Relaxed surfaces of HfKCuS3 (Cmcm)

Miller indices refer to the conventional cell with roughly a = 3.8 Å, b = 14.0 Å, c = 9.7 Å. A slab's termination, or an adsorbate's site, needn't be the most stable one. Unless it was free, the lattice is the bulk crystal's, which may come from another functional.

A (130) slab (8 Cu, 8 Hf, 8 K and 24 S atoms), relaxed in r2SCAN+rVV10:
48
Lattice="8.8968 0 0 0 9.7087 0 0 0 26.4962" pbc="T T F"
K 0.429 7.282 8.2
Cu 5.814 7.282 8.276
S 3.593 7.282 8.424
S 6.72 5.302 8.504
S 6.72 9.261 8.504
S 4.864 2.427 9.136
K 8.122 2.427 9.146
Hf 4.43 4.921 9.195
Hf 4.43 9.642 9.195
S 1.869 0.454 9.28
S 1.869 4.401 9.28
Cu 2.707 2.427 10.046
Cu 3.544 7.282 10.74
K 7.113 7.282 11.18
S 1.307 7.282 11.285
S 4.472 5.365 11.57
S 4.472 9.199 11.57
Hf 1.873 0.041 11.764
Hf 1.873 4.813 11.764
S 8.347 0.499 12.178
S 8.347 4.355 12.178
S 2.648 2.427 12.341
K 5.786 2.427 12.268
Cu 0.414 2.427 12.883
Cu 1.169 7.282 13.613
K 4.693 7.282 14.228
S 7.831 7.282 14.155
S 2.132 5.354 14.318
S 2.132 9.209 14.318
Hf 8.606 4.895 14.732
Hf 8.606 9.668 14.732
S 6.007 0.51 14.927
S 6.007 4.344 14.927
S 0.275 2.427 15.211
K 3.366 2.427 15.316
Cu 6.935 2.427 15.756
Cu 7.772 7.282 16.45
S 8.61 5.308 17.216
S 8.61 9.255 17.216
Hf 6.049 0.066 17.301
Hf 6.049 4.788 17.301
K 2.357 7.282 17.35
S 5.615 7.282 17.36
S 3.759 0.448 17.993
S 3.759 4.406 17.993
S 6.885 2.427 18.072
Cu 4.665 2.427 18.221
K 1.154 2.427 18.296

A (010) slab (4 Cu, 4 Hf, 4 K and 12 S atoms), relaxed in r2SCAN+rVV10:
24
Lattice="3.7062 0 0 0 9.7087 0 0 0 29.6069" pbc="T T F"
K 0 7.282 8.16
S 1.853 5.354 9.623
S 1.853 9.209 9.623
S 0 2.427 10.429
Cu 1.853 7.282 10.864
Hf 0 0.05 11.338
Hf 0 4.805 11.338
Cu 1.853 2.427 11.815
S 0 7.282 12.211
S 1.853 0.501 13.034
S 1.853 4.353 13.034
K 1.853 7.282 14.716
K 0 2.427 14.891
S 0 5.355 16.573
S 0 9.208 16.573
S 1.853 2.427 17.396
Cu 0 7.282 17.792
Hf 1.853 4.904 18.269
Hf 1.853 9.659 18.269
Cu 0 2.427 18.743
S 1.853 7.282 19.178
S 0 0.499 19.984
S 0 4.355 19.984
K 1.853 2.427 21.447

A (011) slab (6 Cu, 6 Hf, 6 K and 18 S atoms), relaxed in r2SCAN+rVV10:
36
Lattice="3.7062 0 0 0 16.9483 0 0 0 28.0818" pbc="T T F"
Cu 0 3.828 7.992
S 1.853 4.954 8.36
S 0 1.708 8.681
S 1.853 9.757 9.468
Hf 1.853 2.929 9.912
K 0 6.86 9.941
S 1.853 13.048 10.129
Hf 0 11.351 10.232
K 0 15.738 10.213
S 0 4.012 11.406
S 1.853 0.813 11.573
Cu 1.853 9.598 11.745
Cu 0 1.928 12.336
S 1.853 7.531 12.634
S 0 10.781 12.589
S 0 15.384 13.461
K 1.853 4.323 13.927
Hf 1.853 0.132 14.041
Hf 0 8.606 14.041
K 1.853 12.889 14.155
S 0 1.828 14.621
S 1.853 9.681 15.448
S 0 6.431 15.493
Cu 0 15.284 15.745
Cu 1.853 7.614 16.337
S 1.853 16.399 16.509
S 0 13.2 16.676
K 0 1.474 17.869
Hf 0 5.861 17.85
S 1.853 4.164 17.952
K 0 10.352 18.141
Hf 1.853 14.283 18.17
S 1.853 7.455 18.613
S 0 15.504 19.401
S 1.853 12.258 19.722
Cu 0 13.384 20.09

A (001) slab (8 Cu, 8 Hf, 8 K and 24 S atoms), relaxed in r2SCAN+rVV10:
48
Lattice="3.7062 0 0 0 13.892 0 0 0 34.9774" pbc="T T F"
S 1.853 6.076 7.646
Cu 0 7.224 7.951
K 0 3.659 8.112
S 1.853 1.388 9.242
S 0 8.618 9.689
Hf 1.853 6.944 10.027
Hf 0 0.05 10.317
S 1.853 12.209 10.579
S 0 5.237 10.753
K 0 10.311 12.518
Cu 1.853 13.396 12.542
S 0 0.931 12.555
K 1.853 3.487 12.628
S 1.853 7.823 12.635
Cu 0 6.446 12.671
S 1.853 12.217 14.469
S 0 5.263 14.617
Hf 1.853 6.997 14.962
Hf 0 13.869 15.135
S 1.853 1.708 15.493
S 0 8.664 15.603
Cu 1.853 0.527 17.437
K 0 3.555 17.49
S 1.853 6.081 17.525
Cu 0 7.473 17.541
K 1.853 10.501 17.487
S 0 13.027 17.452
S 1.853 1.718 19.374
S 0 8.654 19.484
Hf 1.853 6.923 19.842
Hf 0 0.051 20.016
S 1.853 12.209 20.361
S 0 5.271 20.508
S 0 0.877 22.343
K 0 10.433 22.349
Cu 1.853 13.392 22.306
Cu 0 6.45 22.436
S 1.853 7.877 22.423
K 1.853 3.365 22.46
S 1.853 12.183 24.224
S 0 5.264 24.399
Hf 1.853 6.996 24.66
Hf 0 13.89 24.951
S 1.853 1.672 25.288
S 0 8.334 25.735
K 1.853 10.605 26.865
Cu 1.853 0.278 27.027
S 0 13.022 27.332

A (010) slab (8 Cu, 8 Hf, 8 K and 24 S atoms), relaxed in r2SCAN+rVV10:
48
Lattice="7.4125 0 0 0 9.7087 0 0 0 29.6069" pbc="T T F"
K 7.376 7.282 8.097
K 1.892 2.427 8.265
S 1.85 5.333 9.599
S 5.558 5.338 9.628
S 1.85 9.23 9.599
S 5.558 9.225 9.628
S 3.757 2.427 10.499
S 7.37 2.427 10.478
Cu 1.895 7.282 10.784
Cu 5.518 7.282 10.805
Hf 7.401 0.013 11.341
Hf 7.401 4.842 11.341
Hf 3.718 4.855 11.323
Hf 3.718 9.708 11.323
Cu 1.848 2.427 11.833
Cu 5.574 2.427 11.908
S 0.012 7.282 12.165
S 3.696 7.282 12.199
S 1.855 0.491 13.028
S 1.855 4.363 13.028
S 5.556 0.475 13.055
S 5.556 4.379 13.055
K 1.84 7.282 14.715
K 5.573 7.282 14.713
K 0.013 2.427 14.892
K 3.693 2.427 14.894
S 3.71 5.329 16.552
S 7.41 5.345 16.579
S 3.71 9.234 16.552
S 7.41 9.218 16.579
S 1.841 2.427 17.442
S 5.57 2.427 17.408
Cu 3.692 7.282 17.699
Cu 0.005 7.282 17.774
Hf 5.548 0.001 18.284
Hf 1.865 4.867 18.266
Hf 5.548 4.853 18.284
Hf 1.865 9.696 18.266
Cu 3.747 2.427 18.802
Cu 7.371 2.427 18.823
S 1.896 7.282 19.129
S 5.508 7.282 19.108
S 0.003 0.478 20.008
S 3.708 0.483 19.979
S 0.003 4.376 20.008
S 3.708 4.371 19.979
K 7.373 7.282 21.342
K 1.89 2.427 21.51
